Relaxed surfaces of V2OsB2 (Pmmn)

Miller indices refer to the conventional cell with roughly a = 3.0 Å, b = 3.0 Å, c = 22.3 Å. A slab's termination, or an adsorbate's site, needn't be the most stable one. Unless it was free, the lattice is the bulk crystal's, which may come from another functional.

A (112) slab (32 B, 16 Os and 32 V atoms), relaxed in RPBE:
80
Lattice="4.261 0 0 -0.0911 23.0501 0 0 0 22.0119" pbc="T T F"
B 3.302 1.792 7.322
B 0.094 7.551 7.296
V 1.142 2.468 7.523
V 2.197 8.197 7.516
B 3.256 14.918 7.567
B 0.029 20.659 7.598
V 1.101 15.602 7.783
V 2.126 21.269 7.76
Os 3.304 3.949 7.872
B 3.265 6.27 7.872
B 2.225 0.538 7.951
V 1.143 5.573 7.98
Os 0.132 9.667 7.959
V 0.004 22.916 8.046
Os 3.25 17.092 8.15
Os 2.254 11.32 8.247
B 2.175 13.665 8.164
B 3.225 19.403 8.187
V 0.056 12.989 8.303
V 1.1 18.723 8.283
B 2.244 6.979 9.344
B 1.209 1.269 9.365
V 3.326 1.96 9.527
V 0.091 7.631 9.509
B 1.15 14.44 9.625
B 2.197 20.183 9.644
Os 2.21 9.192 9.842
V 3.265 15.114 9.777
V 0.054 20.863 9.8
Os 1.202 3.546 9.852
V 3.336 5.175 10.092
Os 1.15 16.72 10.117
V 2.198 22.499 10.094
B 0.156 0.111 10.243
B 1.205 5.814 10.216
Os 0.068 11.06 10.199
V 2.231 12.663 10.372
V 3.286 18.342 10.365
B 0.103 13.298 10.507
B 1.152 19.017 10.503
B 3.383 0.883 11.509
B 0.17 6.603 11.505
V 1.248 1.558 11.646
V 2.304 7.238 11.64
Os 0.206 8.841 11.813
B 3.33 14.087 11.796
B 0.117 19.79 11.769
Os 3.385 3.18 11.895
V 1.198 14.725 11.92
V 2.245 20.452 11.918
V 1.269 4.786 12.234
Os 2.324 10.709 12.17
Os 3.333 16.354 12.16
V 0.128 22.088 12.212
B 3.384 5.461 12.387
B 2.246 22.768 12.368
V 0.182 12.27 12.503
V 1.208 17.941 12.485
B 3.326 18.632 12.646
B 2.291 12.922 12.667
V 3.434 1.177 13.728
V 0.217 6.911 13.709
B 1.31 0.498 13.825
B 2.359 6.236 13.848
Os 2.28 8.581 13.765
Os 1.284 2.808 13.862
V 3.391 14.328 14.032
V 0.178 20.035 13.966
Os 0.141 10.234 14.053
B 1.27 13.631 14.14
Os 1.231 15.952 14.139
B 2.31 19.363 14.06
V 3.433 4.299 14.228
V 2.317 21.682 14.252
B 1.279 4.983 14.444
B 0.153 22.292 14.414
V 2.337 11.704 14.496
V 3.393 17.433 14.489
B 0.179 12.35 14.716
B 1.232 18.109 14.69

A (112) slab with N added as an adsorbate (64 B, 1 N, 32 Os and 64 V atoms), relaxed in RPBE with the first 80 atoms held:
161
Lattice="8.5219 0 0 -0.0911 23.0501 0 0 0 22.0119" pbc="T T F"
B 0.094 7.551 6.046
B 4.355 7.551 6.046
B 3.302 1.792 6.072
B 7.563 1.792 6.072
V 1.142 2.468 6.273
V 5.402 2.468 6.273
V 2.197 8.197 6.266
V 6.458 8.197 6.266
B 3.256 14.918 6.317
B 7.517 14.918 6.317
B 0.029 20.659 6.348
B 4.29 20.659 6.348
V 1.101 15.602 6.533
V 5.362 15.602 6.533
V 2.126 21.269 6.51
V 6.387 21.269 6.51
Os 3.304 3.949 6.622
Os 7.565 3.949 6.622
B 3.265 6.27 6.622
B 7.526 6.27 6.622
B 2.225 0.538 6.701
B 6.486 0.538 6.701
V 1.143 5.573 6.73
V 5.404 5.573 6.73
Os 0.132 9.667 6.709
Os 4.393 9.667 6.709
V 0.004 22.916 6.796
V 4.265 22.916 6.796
B 2.175 13.665 6.914
B 6.436 13.665 6.914
Os 3.25 17.092 6.9
Os 7.511 17.092 6.9
B 3.225 19.403 6.937
B 7.486 19.403 6.937
Os 2.254 11.32 6.997
Os 6.515 11.32 6.997
V 1.1 18.723 7.033
V 5.361 18.723 7.033
V 0.056 12.989 7.053
V 4.317 12.989 7.053
B 1.209 1.269 8.115
B 5.469 1.269 8.115
B 2.244 6.979 8.094
B 6.505 6.979 8.094
V 3.326 1.96 8.277
V 7.587 1.96 8.277
V 0.091 7.631 8.259
V 4.352 7.631 8.259
B 1.15 14.44 8.375
B 5.411 14.44 8.375
B 2.197 20.183 8.394
B 6.458 20.183 8.394
V 3.265 15.114 8.527
V 7.526 15.114 8.527
V 0.054 20.863 8.55
V 4.315 20.863 8.55
Os 1.202 3.546 8.602
Os 5.463 3.546 8.602
Os 2.21 9.192 8.592
Os 6.471 9.192 8.592
V 3.336 5.175 8.842
V 7.597 5.175 8.842
V 2.198 22.499 8.844
V 6.459 22.499 8.844
Os 0.068 11.06 8.949
Os 4.328 11.06 8.949
Os 1.15 16.72 8.867
Os 5.411 16.72 8.867
B 0.156 0.111 8.993
B 4.417 0.111 8.993
B 1.205 5.814 8.966
B 5.466 5.814 8.966
V 2.231 12.663 9.122
V 6.492 12.663 9.122
V 3.286 18.342 9.115
V 7.547 18.342 9.115
B 0.103 13.298 9.257
B 4.364 13.298 9.257
B 1.152 19.017 9.253
B 5.413 19.017 9.253
B 7.636 0.89 10.247
B 3.384 0.882 10.263
B 0.168 6.61 10.253
B 4.43 6.604 10.254
V 1.25 1.561 10.386
V 5.507 1.558 10.4
V 2.303 7.242 10.388
V 6.562 7.243 10.388
B 3.329 14.079 10.547
B 7.591 14.077 10.547
B 0.122 19.778 10.54
B 4.381 19.792 10.528
Os 3.382 3.187 10.644
Os 7.643 3.201 10.623
Os 0.201 8.842 10.555
Os 4.457 8.838 10.556
V 1.199 14.718 10.669
V 5.461 14.715 10.671
V 2.238 20.449 10.7
V 6.52 20.45 10.698
Os 2.32 10.705 10.91
Os 6.581 10.705 10.914
Os 3.339 16.341 10.907
Os 7.585 16.337 10.904
V 0.126 22.115 10.937
V 1.27 4.8 10.983
V 5.528 4.788 10.986
V 4.392 22.085 10.979
B 3.384 5.468 11.136
B 7.643 5.471 11.134
B 2.239 22.774 11.135
B 6.516 22.77 11.136
V 4.443 12.262 11.25
V 1.218 17.904 11.224
V 5.468 17.936 11.232
V 0.181 12.261 11.25
B 2.29 12.909 11.416
B 6.551 12.911 11.417
B 3.332 18.622 11.398
B 7.582 18.597 11.378
V 7.669 1.262 12.438
B 1.341 0.603 12.504
V 3.463 1.181 12.488
V 0.214 6.926 12.457
V 4.477 6.922 12.456
Os 2.284 8.588 12.514
Os 6.545 8.584 12.514
B 5.579 0.475 12.577
Os 5.543 2.816 12.616
Os 1.287 2.861 12.593
B 6.615 6.246 12.594
B 2.358 6.257 12.599
V 4.44 20.024 12.74
Os 0.147 10.223 12.8
Os 4.41 10.225 12.8
V 3.388 14.309 12.785
V 7.656 14.305 12.784
B 2.325 19.302 12.771
B 6.566 19.317 12.76
V 0.197 19.892 12.789
B 1.271 13.606 12.894
B 5.532 13.617 12.894
Os 1.235 15.911 12.887
Os 5.487 15.93 12.887
V 3.429 4.317 12.983
V 7.699 4.325 12.978
V 2.236 21.713 13.044
V 6.662 21.703 13.059
B 1.272 5.015 13.2
B 5.538 4.988 13.194
V 2.338 11.683 13.243
V 6.597 11.687 13.246
V 3.409 17.401 13.24
V 7.651 17.382 13.228
B 4.415 22.264 13.181
B 1.254 18.035 13.43
B 5.503 18.09 13.439
B 0.137 22.706 13.372
B 0.179 12.33 13.467
B 4.439 12.335 13.465
N 0.211 21.404 13.899

A (112) slab with N added as an adsorbate (64 B, 1 N, 32 Os and 64 V atoms), relaxed in RPBE with the first 80 atoms held:
161
Lattice="8.5219 0 0 -0.0911 23.0501 0 0 0 22.0119" pbc="T T F"
B 0.094 7.551 6.046
B 4.355 7.551 6.046
B 3.302 1.792 6.072
B 7.563 1.792 6.072
V 1.142 2.468 6.273
V 5.402 2.468 6.273
V 2.197 8.197 6.266
V 6.458 8.197 6.266
B 3.256 14.918 6.317
B 7.517 14.918 6.317
B 0.029 20.659 6.348
B 4.29 20.659 6.348
V 1.101 15.602 6.533
V 5.362 15.602 6.533
V 2.126 21.269 6.51
V 6.387 21.269 6.51
Os 3.304 3.949 6.622
Os 7.565 3.949 6.622
B 3.265 6.27 6.622
B 7.526 6.27 6.622
B 2.225 0.538 6.701
B 6.486 0.538 6.701
V 1.143 5.573 6.73
V 5.404 5.573 6.73
Os 0.132 9.667 6.709
Os 4.393 9.667 6.709
V 0.004 22.916 6.796
V 4.265 22.916 6.796
B 2.175 13.665 6.914
B 6.436 13.665 6.914
Os 3.25 17.092 6.9
Os 7.511 17.092 6.9
B 3.225 19.403 6.937
B 7.486 19.403 6.937
Os 2.254 11.32 6.997
Os 6.515 11.32 6.997
V 1.1 18.723 7.033
V 5.361 18.723 7.033
V 0.056 12.989 7.053
V 4.317 12.989 7.053
B 1.209 1.269 8.115
B 5.469 1.269 8.115
B 2.244 6.979 8.094
B 6.505 6.979 8.094
V 3.326 1.96 8.277
V 7.587 1.96 8.277
V 0.091 7.631 8.259
V 4.352 7.631 8.259
B 1.15 14.44 8.375
B 5.411 14.44 8.375
B 2.197 20.183 8.394
B 6.458 20.183 8.394
V 3.265 15.114 8.527
V 7.526 15.114 8.527
V 0.054 20.863 8.55
V 4.315 20.863 8.55
Os 1.202 3.546 8.602
Os 5.463 3.546 8.602
Os 2.21 9.192 8.592
Os 6.471 9.192 8.592
V 3.336 5.175 8.842
V 7.597 5.175 8.842
V 2.198 22.499 8.844
V 6.459 22.499 8.844
Os 0.068 11.06 8.949
Os 4.328 11.06 8.949
Os 1.15 16.72 8.867
Os 5.411 16.72 8.867
B 0.156 0.111 8.993
B 4.417 0.111 8.993
B 1.205 5.814 8.966
B 5.466 5.814 8.966
V 2.231 12.663 9.122
V 6.492 12.663 9.122
V 3.286 18.342 9.115
V 7.547 18.342 9.115
B 0.103 13.298 9.257
B 4.364 13.298 9.257
B 1.152 19.017 9.253
B 5.413 19.017 9.253
B 3.382 0.885 10.257
B 7.641 0.885 10.256
B 0.169 6.602 10.255
B 4.431 6.602 10.255
V 1.246 1.561 10.396
V 5.508 1.56 10.399
V 2.303 7.237 10.39
V 6.564 7.237 10.39
B 3.33 14.085 10.544
B 7.588 14.079 10.541
B 0.119 19.788 10.543
B 4.377 19.791 10.516
Os 3.383 3.183 10.645
Os 7.645 3.183 10.645
Os 0.201 8.837 10.562
Os 4.462 8.836 10.563
V 1.199 14.722 10.673
V 5.463 14.73 10.678
V 2.238 20.456 10.669
V 6.51 20.453 10.664
Os 2.32 10.709 10.913
Os 6.579 10.708 10.913
Os 7.594 16.339 10.89
Os 3.332 16.352 10.899
V 1.269 4.786 10.986
V 5.53 4.785 10.986
V 0.125 22.097 10.954
V 4.387 22.09 10.958
B 3.383 5.461 11.138
B 7.644 5.461 11.138
B 2.243 22.771 11.111
B 6.503 22.769 11.112
V 0.18 12.267 11.248
V 5.476 17.926 11.223
V 4.44 12.268 11.252
V 1.203 17.942 11.271
B 2.287 12.918 11.416
B 6.549 12.919 11.419
B 3.324 18.629 11.388
B 7.599 18.614 11.421
V 3.43 1.176 12.478
V 7.692 1.178 12.475
V 0.216 6.914 12.458
V 4.476 6.913 12.458
Os 2.281 8.582 12.512
Os 6.541 8.584 12.514
B 1.307 0.502 12.57
B 5.568 0.496 12.576
Os 1.283 2.811 12.61
Os 5.542 2.809 12.613
B 2.357 6.239 12.6
B 6.618 6.239 12.599
B 2.352 19.363 12.744
B 6.508 19.366 12.693
V 4.437 20.044 12.716
Os 0.141 10.233 12.8
Os 4.403 10.235 12.8
V 3.395 14.323 12.775
V 7.641 14.336 12.772
V 0.159 20.022 12.836
B 1.268 13.625 12.882
B 5.53 13.624 12.891
Os 1.206 15.937 12.855
Os 5.487 15.941 12.894
V 3.431 4.301 12.981
V 7.692 4.301 12.98
V 2.31 21.686 12.986
V 6.581 21.686 12.989
B 1.277 4.985 13.195
B 5.539 4.984 13.196
V 2.332 11.695 13.243
V 6.597 11.693 13.244
V 3.394 17.421 13.22
B 0.153 22.301 13.16
B 4.409 22.292 13.167
V 7.667 17.499 13.348
B 5.466 18.108 13.406
B 4.435 12.347 13.466
B 0.171 12.35 13.461
B 1.332 18.129 13.619
N 0.179 18.683 14.318

A (112) slab (64 B, 32 Os and 64 V atoms), relaxed in RPBE with the first 80 atoms held:
160
Lattice="8.5219 0 0 -0.0911 23.0501 0 0 0 22.0119" pbc="T T F"
B 0.094 7.551 6.046
B 4.355 7.551 6.046
B 3.302 1.792 6.072
B 7.563 1.792 6.072
V 1.142 2.468 6.273
V 5.402 2.468 6.273
V 2.197 8.197 6.266
V 6.458 8.197 6.266
B 3.256 14.918 6.317
B 7.517 14.918 6.317
B 0.029 20.659 6.348
B 4.29 20.659 6.348
V 1.101 15.602 6.533
V 5.362 15.602 6.533
V 2.126 21.269 6.51
V 6.387 21.269 6.51
Os 3.304 3.949 6.622
Os 7.565 3.949 6.622
B 3.265 6.27 6.622
B 7.526 6.27 6.622
B 2.225 0.538 6.701
B 6.486 0.538 6.701
V 1.143 5.573 6.73
V 5.404 5.573 6.73
Os 0.132 9.667 6.709
Os 4.393 9.667 6.709
V 0.004 22.916 6.796
V 4.265 22.916 6.796
B 2.175 13.665 6.914
B 6.436 13.665 6.914
Os 3.25 17.092 6.9
Os 7.511 17.092 6.9
B 3.225 19.403 6.937
B 7.486 19.403 6.937
Os 2.254 11.32 6.997
Os 6.515 11.32 6.997
V 1.1 18.723 7.033
V 5.361 18.723 7.033
V 0.056 12.989 7.053
V 4.317 12.989 7.053
B 1.209 1.269 8.115
B 5.469 1.269 8.115
B 2.244 6.979 8.094
B 6.505 6.979 8.094
V 3.326 1.96 8.277
V 7.587 1.96 8.277
V 0.091 7.631 8.259
V 4.352 7.631 8.259
B 1.15 14.44 8.375
B 5.411 14.44 8.375
B 2.197 20.183 8.394
B 6.458 20.183 8.394
V 3.265 15.114 8.527
V 7.526 15.114 8.527
V 0.054 20.863 8.55
V 4.315 20.863 8.55
Os 1.202 3.546 8.602
Os 5.463 3.546 8.602
Os 2.21 9.192 8.592
Os 6.471 9.192 8.592
V 3.336 5.175 8.842
V 7.597 5.175 8.842
V 2.198 22.499 8.844
V 6.459 22.499 8.844
Os 0.068 11.06 8.949
Os 4.328 11.06 8.949
Os 1.15 16.72 8.867
Os 5.411 16.72 8.867
B 0.156 0.111 8.993
B 4.417 0.111 8.993
B 1.205 5.814 8.966
B 5.466 5.814 8.966
V 2.231 12.663 9.122
V 6.492 12.663 9.122
V 3.286 18.342 9.115
V 7.547 18.342 9.115
B 0.103 13.298 9.257
B 4.364 13.298 9.257
B 1.152 19.017 9.253
B 5.413 19.017 9.253
B 3.383 0.883 10.259
B 7.644 0.883 10.259
B 0.169 6.602 10.255
B 4.43 6.602 10.255
V 1.248 1.559 10.398
V 5.509 1.558 10.399
V 2.303 7.238 10.391
V 6.564 7.238 10.39
B 3.329 14.087 10.547
B 7.59 14.087 10.547
B 0.118 19.79 10.519
B 4.379 19.79 10.519
Os 3.385 3.181 10.646
Os 7.645 3.181 10.645
Os 0.199 8.837 10.562
Os 4.46 8.837 10.562
V 1.199 14.726 10.673
V 5.46 14.726 10.673
V 2.245 20.452 10.668
V 6.506 20.452 10.668
Os 2.318 10.709 10.917
Os 6.579 10.71 10.917
Os 3.331 16.354 10.911
Os 7.592 16.354 10.911
V 1.269 4.785 10.986
V 5.53 4.785 10.986
V 0.128 22.088 10.962
V 4.39 22.087 10.962
B 3.384 5.461 11.138
B 7.645 5.461 11.138
B 2.246 22.768 11.12
B 6.507 22.767 11.118
V 1.209 17.941 11.236
V 5.47 17.941 11.236
V 0.18 12.27 11.251
V 4.44 12.27 11.251
B 2.289 12.921 11.418
B 6.55 12.921 11.418
B 3.326 18.632 11.398
B 7.586 18.632 11.398
V 3.434 1.178 12.479
V 7.695 1.177 12.479
V 0.217 6.913 12.458
V 4.478 6.913 12.458
Os 2.284 8.582 12.513
Os 6.544 8.583 12.513
B 1.31 0.497 12.576
B 5.571 0.497 12.576
Os 1.284 2.809 12.612
Os 5.545 2.809 12.613
B 2.359 6.238 12.598
B 6.62 6.238 12.598
V 0.178 20.035 12.717
V 4.439 20.035 12.717
Os 0.147 10.234 12.799
Os 4.408 10.235 12.799
V 3.389 14.325 12.783
V 7.651 14.325 12.783
B 2.31 19.363 12.81
B 6.57 19.363 12.811
B 1.269 13.629 12.892
B 5.53 13.629 12.891
Os 1.23 15.95 12.891
Os 5.492 15.951 12.891
V 3.433 4.301 12.981
V 7.694 4.301 12.981
V 2.318 21.682 13.004
V 6.579 21.682 13.004
B 1.278 4.984 13.195
B 5.539 4.984 13.195
V 2.336 11.698 13.245
V 6.597 11.698 13.245
V 3.392 17.433 13.24
V 7.653 17.433 13.24
B 0.153 22.291 13.165
B 4.414 22.292 13.164
B 1.232 18.11 13.441
B 5.493 18.109 13.441
B 0.177 12.347 13.465
B 4.438 12.348 13.466

A (111) slab (32 B, 16 Os and 32 V atoms), relaxed in RPBE with the first 49 atoms held:
80
Lattice="4.261 0 0 2.0849 22.753 0 0 0 23.1044" pbc="T T F"
B 4.358 7.95 6.025
V 2.199 8.628 6.183
Os 4.37 10.123 6.468
B 3.306 2.213 6.579
Os 2.245 11.789 6.618
V 4.333 13.312 6.632
B 2.233 14.013 6.6
V 1.146 2.903 6.717
B 3.268 6.735 6.724
Os 3.307 4.423 6.93
V 1.143 6.06 6.898
B 2.228 1.021 7.331
B 2.212 20.806 7.269
V 4.311 21.434 7.373
V 0.102 0.356 7.491
B 5.405 15.07 7.523
V 3.285 15.687 7.822
B 5.408 19.602 7.978
B 2.248 7.583 8.11
V 3.285 18.95 8.148
V 4.361 8.271 8.225
Os 5.436 17.302 8.152
Os 2.227 9.824 8.426
Os 4.373 11.697 8.618
B 1.202 1.901 8.682
V 3.332 2.595 8.748
V 2.244 13.26 8.681
B 4.375 13.935 8.744
Os 1.202 4.217 8.9
V 3.332 5.857 9.054
B 1.202 6.54 9.119
B 4.375 20.544 9.366
V 2.244 21.217 9.429
V 2.29 0.14 9.587
B 0.159 0.813 9.65
B 3.332 14.817 9.897
V 5.463 15.5 9.961
Os 3.332 17.141 10.115
B 4.42 7.422 10.271
V 2.29 8.097 10.335
V 5.463 18.762 10.268
B 3.332 19.456 10.333
Os 4.42 9.693 10.485
Os 2.29 11.464 10.651
B 3.378 1.702 10.803
V 4.42 13.061 10.801
V 1.247 2.395 10.868
B 2.29 13.736 10.865
Os 3.378 4.017 11.021
V 1.261 5.669 11.183
B 3.376 6.363 11.277
B 2.291 20.343 11.507
V 4.425 21.024 11.587
V 2.3 22.683 11.708
B 2.335 0.628 11.798
B 5.51 14.594 12.047
V 3.395 15.291 12.071
Os 5.512 16.936 12.19
Os 2.334 9.543 12.418
V 3.387 18.561 12.374
V 4.481 7.893 12.475
B 5.505 19.26 12.485
Os 4.461 11.248 12.578
B 2.36 7.253 12.667
V 2.353 12.858 12.943
V 3.434 2.201 13.006
Os 1.279 3.838 12.985
B 1.308 1.536 13.164
V 3.429 5.356 13.213
B 4.488 13.449 13.245
B 1.276 6.047 13.368
V 2.356 20.796 13.665
B 4.486 20.128 13.825
V 4.492 22.468 13.777
B 0.244 0.338 13.877
V 5.574 15.193 14.143
B 3.404 14.491 14.167
Os 3.407 16.737 14.204
V 5.578 18.249 14.432
B 3.407 18.947 14.571

A (111) slab (32 B, 16 Os and 32 V atoms), relaxed in RPBE with the first 47 atoms held:
80
Lattice="4.261 0 0 2.0849 22.753 0 0 0 23.1044" pbc="T T F"
B 3.405 18.954 6.042
V 5.576 18.257 6.18
B 3.402 14.495 6.437
Os 3.404 16.742 6.405
V 5.571 15.197 6.463
B 0.239 0.336 6.732
B 4.483 20.134 6.796
V 4.487 22.469 6.841
V 2.354 20.8 6.955
B 1.27 6.044 7.244
B 1.303 1.534 7.443
V 3.422 5.359 7.402
B 4.486 13.452 7.36
V 3.427 2.196 7.603
Os 1.273 3.834 7.62
V 2.351 12.859 7.661
B 2.352 7.25 7.942
Os 4.457 11.249 8.027
V 4.471 7.881 8.137
B 5.503 19.264 8.129
Os 2.33 9.538 8.19
V 3.385 18.564 8.236
Os 5.511 16.938 8.415
V 3.395 15.291 8.535
B 5.509 14.595 8.558
B 2.335 0.614 8.834
V 2.29 22.694 8.897
B 2.29 20.345 9.118
V 4.42 21.017 9.055
V 1.247 5.657 9.429
B 3.378 6.341 9.365
Os 3.378 4.017 9.584
V 1.247 2.395 9.736
B 2.29 13.736 9.739
B 3.378 1.702 9.801
V 4.42 13.061 9.803
Os 2.29 11.464 9.953
Os 4.42 9.693 10.12
B 4.42 7.422 10.333
V 2.29 8.097 10.27
V 5.463 18.762 10.337
B 3.332 19.456 10.271
Os 3.332 17.141 10.489
V 5.463 15.5 10.643
B 3.332 14.817 10.708
V 2.29 0.14 11.018
B 0.159 0.813 10.955
V 2.233 21.225 11.174
B 4.374 20.53 11.263
B 1.198 6.511 11.529
V 3.329 5.853 11.596
Os 1.196 4.205 11.682
V 3.326 2.589 11.856
V 2.228 13.286 11.906
B 4.376 13.98 11.893
B 1.209 1.88 11.953
Os 4.359 11.713 11.988
Os 2.215 9.826 12.178
V 4.355 8.269 12.385
B 2.242 7.583 12.506
Os 5.431 17.308 12.454
V 3.277 18.946 12.46
B 5.402 19.604 12.628
V 3.274 15.706 12.788
V 0.095 0.35 13.119
B 5.398 15.079 13.084
V 4.305 21.434 13.239
B 2.226 1.018 13.283
B 2.207 20.805 13.338
Os 3.301 4.421 13.685
V 1.139 6.059 13.729
V 1.142 2.907 13.891
B 3.264 6.74 13.9
B 3.301 2.212 14.03
Os 2.242 11.794 13.974
V 4.326 13.315 13.978
B 2.226 14.018 14.002
Os 4.368 10.129 14.132
V 2.194 8.635 14.428
B 4.355 7.955 14.589

A (111) slab with N added as an adsorbate (64 B, 1 N, 32 Os and 64 V atoms), relaxed in RPBE with the first 98 atoms held:
161
Lattice="8.5219 0 0 2.0849 22.753 0 0 0 23.1044" pbc="T T F"
B 4.358 7.95 6.025
B 8.619 7.95 6.025
V 2.199 8.628 6.183
V 6.459 8.628 6.183
Os 4.37 10.123 6.468
Os 8.631 10.123 6.468
B 3.306 2.213 6.579
B 7.567 2.213 6.579
Os 2.245 11.789 6.618
Os 6.505 11.789 6.618
V 4.333 13.312 6.632
V 8.594 13.312 6.632
B 2.233 14.013 6.6
B 6.494 14.013 6.6
V 1.146 2.903 6.717
V 5.407 2.903 6.717
B 3.268 6.735 6.724
B 7.529 6.735 6.724
Os 3.307 4.423 6.93
Os 7.568 4.423 6.93
V 1.143 6.06 6.898
V 5.404 6.06 6.898
B 2.228 1.021 7.331
B 6.489 1.021 7.331
B 2.212 20.806 7.269
B 6.473 20.806 7.269
V 4.311 21.434 7.373
V 8.572 21.434 7.373
V 0.102 0.356 7.491
V 4.362 0.356 7.491
B 5.405 15.07 7.523
B 9.666 15.07 7.523
V 3.285 15.687 7.822
V 7.546 15.687 7.822
B 5.408 19.602 7.978
B 9.669 19.602 7.978
B 2.248 7.583 8.11
B 6.509 7.583 8.11
V 3.285 18.95 8.148
V 7.546 18.95 8.148
V 4.361 8.271 8.225
V 8.622 8.271 8.225
Os 5.436 17.302 8.152
Os 9.697 17.302 8.152
Os 2.227 9.824 8.426
Os 6.488 9.824 8.426
Os 4.373 11.697 8.618
Os 8.634 11.697 8.618
B 1.202 1.901 8.682
B 5.463 1.901 8.682
V 3.332 2.595 8.748
V 7.593 2.595 8.748
V 2.244 13.26 8.681
V 6.505 13.26 8.681
B 4.375 13.935 8.744
B 8.636 13.935 8.744
Os 1.202 4.217 8.9
Os 5.463 4.217 8.9
V 3.332 5.857 9.054
V 7.593 5.857 9.054
B 1.202 6.54 9.119
B 5.463 6.54 9.119
B 4.375 20.544 9.366
B 8.636 20.544 9.366
V 2.244 21.217 9.429
V 6.505 21.217 9.429
V 2.29 0.14 9.587
V 6.551 0.14 9.587
B 0.159 0.813 9.65
B 4.42 0.813 9.65
B 3.332 14.817 9.897
B 7.593 14.817 9.897
V 5.463 15.5 9.961
V 9.724 15.5 9.961
Os 3.332 17.141 10.115
Os 7.593 17.141 10.115
B 4.42 7.422 10.271
B 8.681 7.422 10.271
V 2.29 8.097 10.335
V 6.551 8.097 10.335
V 5.463 18.762 10.268
V 9.724 18.762 10.268
B 3.332 19.456 10.333
B 7.593 19.456 10.333
Os 4.42 9.693 10.485
Os 8.681 9.693 10.485
Os 2.29 11.464 10.651
Os 6.551 11.464 10.651
B 3.378 1.702 10.803
B 7.639 1.702 10.803
V 4.42 13.061 10.801
V 8.681 13.061 10.801
V 1.247 2.395 10.868
V 5.508 2.395 10.868
B 2.29 13.736 10.865
B 6.551 13.736 10.865
Os 3.378 4.017 11.021
Os 7.639 4.017 11.021
V 1.264 5.679 11.182
V 5.522 5.669 11.185
B 3.378 6.367 11.277
B 7.637 6.366 11.275
B 2.297 20.328 11.532
B 6.554 20.343 11.517
V 4.418 21.021 11.621
V 8.7 21.022 11.621
V 2.3 22.707 11.685
V 6.563 22.68 11.724
B 2.329 0.634 11.813
B 6.604 0.628 11.816
B 5.51 14.585 12.047
B 9.772 14.583 12.047
V 3.396 15.284 12.073
V 7.659 15.275 12.072
Os 5.523 16.918 12.187
Os 9.762 16.914 12.185
Os 2.332 9.547 12.415
Os 6.594 9.543 12.414
V 3.395 18.517 12.367
V 7.646 18.555 12.37
V 4.481 7.901 12.474
V 8.739 7.904 12.474
B 5.511 19.244 12.488
B 9.762 19.215 12.471
Os 4.461 11.24 12.574
Os 8.723 11.242 12.574
B 2.36 7.27 12.664
B 6.618 7.259 12.661
V 2.353 12.843 12.938
V 6.615 12.844 12.939
V 3.464 2.201 13.014
V 7.665 2.273 12.966
Os 5.537 3.842 12.993
Os 1.283 3.886 12.97
B 1.34 1.636 13.087
B 5.577 1.509 13.172
V 3.426 5.371 13.215
V 7.696 5.379 13.215
B 4.489 13.427 13.241
B 8.749 13.433 13.239
B 5.536 6.049 13.369
B 1.272 6.079 13.373
V 6.619 20.781 13.69
B 4.503 20.054 13.795
B 8.744 20.069 13.778
V 2.377 20.644 13.756
V 4.411 22.497 13.811
V 8.84 22.488 13.83
B 4.509 0.304 13.897
B 0.23 0.77 14.041
V 5.574 15.168 14.146
V 9.841 15.165 14.146
B 3.403 14.454 14.168
B 7.666 14.47 14.168
Os 3.414 16.689 14.213
Os 7.662 16.708 14.201
V 5.596 18.211 14.436
V 9.842 18.189 14.428
B 3.431 18.864 14.572
B 7.68 18.919 14.572
N 2.386 22.275 14.683
